Relaxed surfaces of TlNbSe3 (Cmc21)

Miller indices refer to the conventional cell with roughly a = 7.0 Å, b = 12.2 Å, c = 6.0 Å. A slab's termination, or an adsorbate's site, needn't be the most stable one. Unless it was free, the lattice is the bulk crystal's, which may come from another functional.

A (010) slab (6 Nb, 18 Se and 6 Tl atoms), relaxed in r2SCAN+rVV10 with the first 10 atoms held:
30
Lattice="6.0649 0 0 0 7.1862 0 0 0 31.0547" pbc="T T F"
Se 5.833 3.593 13.493
Tl 6.048 0 13.657
Se 3.081 1.79 14.439
Se 3.081 5.396 14.439
Nb 1.597 3.593 15.14
Nb 4.629 3.593 15.915
Se 0.048 1.79 16.616
Se 0.048 5.396 16.616
Tl 3.016 0 17.398
Se 2.8 3.593 17.561
Se 5.91 0 7.363
Tl 0.047 3.593 7.901
Se 3.158 1.814 8.289
Se 3.158 5.372 8.289
Nb 1.697 0 8.978
Nb 4.723 0 9.753
Se 0.136 1.788 10.519
Se 0.136 5.399 10.519
Tl 3.084 3.593 11.263
Se 2.887 0 11.404
Se 5.92 0 19.651
Tl 0.051 3.593 19.791
Se 3.169 1.788 20.536
Se 3.169 5.399 20.536
Nb 1.69 0 21.302
Nb 4.73 0 22.077
Se 0.125 1.814 22.765
Se 0.125 5.372 22.765
Tl 3.08 3.593 23.154
Se 2.878 0 23.692

A (130) slab (6 Nb, 18 Se and 6 Tl atoms), relaxed in r2SCAN+rVV10 with the first 14 atoms held:
30
Lattice="6.0649 0 0 0 12.3873 0 0 0 25.5329" pbc="T T F"
Se 3.081 4.159 10.931
Se 5.833 2.125 10.997
Se 2.8 10.382 10.995
Se 0.048 8.348 11.061
Nb 1.597 2.936 12.429
Tl 3.016 7.175 12.624
Se 3.081 1.021 12.707
Se 0.048 5.232 12.825
Tl 6.048 11.466 12.909
Nb 4.629 3.318 13.104
Se 2.8 4.129 14.536
Se 5.833 8.259 14.537
Se 3.081 10.293 14.472
Se 0.048 2.094 14.602
Se 3.089 10.441 7.37
Se 5.828 8.321 7.477
Nb 1.617 9.225 8.825
Se 3.036 7.276 9.186
Se 0.016 11.488 9.266
Tl 3.038 0.658 9.395
Tl 6.027 5.676 9.541
Nb 4.655 9.543 9.517
Tl 2.995 0.578 15.992
Nb 1.623 9.098 16.016
Tl 0.006 5.595 16.138
Se 3.049 7.153 16.267
Se 0.003 11.365 16.346
Nb 4.649 9.416 16.708
Se 2.796 10.319 18.056
Se 0.057 8.2 18.162
